Relaxed surfaces of TiNb2C2 (C2/c)

Miller indices refer to the conventional cell with roughly a = 5.4 Å, b = 9.5 Å, c = 5.4 Å, beta = 108.8°. A slab's termination, or an adsorbate's site, needn't be the most stable one. Unless it was free, the lattice is the bulk crystal's, which may come from another functional.

A (11-1) slab (8 C, 8 Nb and 4 Ti atoms), relaxed in r2SCAN:
20
Lattice="5.4267 0 0 1.7921 5.9783 0 0 0 21.2855" pbc="T T F"
Ti 4.599 1.076 7.531
Nb 5.491 4.055 7.524
C 0.896 2.176 7.909
C 1.812 5.17 7.853
Nb 1.753 0.29 8.627
Nb 2.689 3.268 8.599
C 3.664 1.359 9.314
C 4.54 4.327 9.352
Ti 5.356 2.467 9.974
Nb 6.271 5.456 9.963
Nb 2.846 1.589 11.322
Ti 3.761 4.577 11.312
C 4.577 2.718 11.934
C 5.452 5.685 11.971
Nb 5.572 0.777 12.659
Nb 6.427 3.777 12.686
C 1.879 1.874 13.433
C 2.795 4.868 13.376
Nb 3.626 2.99 13.761
Ti 4.517 5.969 13.755

A (11-1) slab with Cl added as an adsorbate (8 C, 1 Cl, 8 Nb and 4 Ti atoms), relaxed in r2SCAN with the first 10 atoms held:
21
Lattice="5.4267 0 0 1.7921 5.9783 0 0 0 21.2855" pbc="T T F"
Ti 4.599 1.076 6.281
Nb 5.491 4.055 6.274
C 1.812 5.17 6.603
C 0.896 2.176 6.659
Nb 2.689 3.268 7.349
Nb 1.753 0.29 7.377
C 3.664 1.359 8.064
C 4.54 4.327 8.102
Ti 5.356 2.467 8.724
Nb 6.271 5.456 8.713
Nb 2.858 1.584 10.072
Ti 3.78 4.572 10.069
C 4.584 2.717 10.704
C 5.463 5.683 10.738
Nb 5.598 0.782 11.357
Nb 6.48 3.752 11.359
C 2.824 4.872 12.069
C 1.887 1.867 12.173
Ti 2.716 0.003 12.513
Nb 3.608 2.991 12.528
Cl 5.447 4.146 13.905
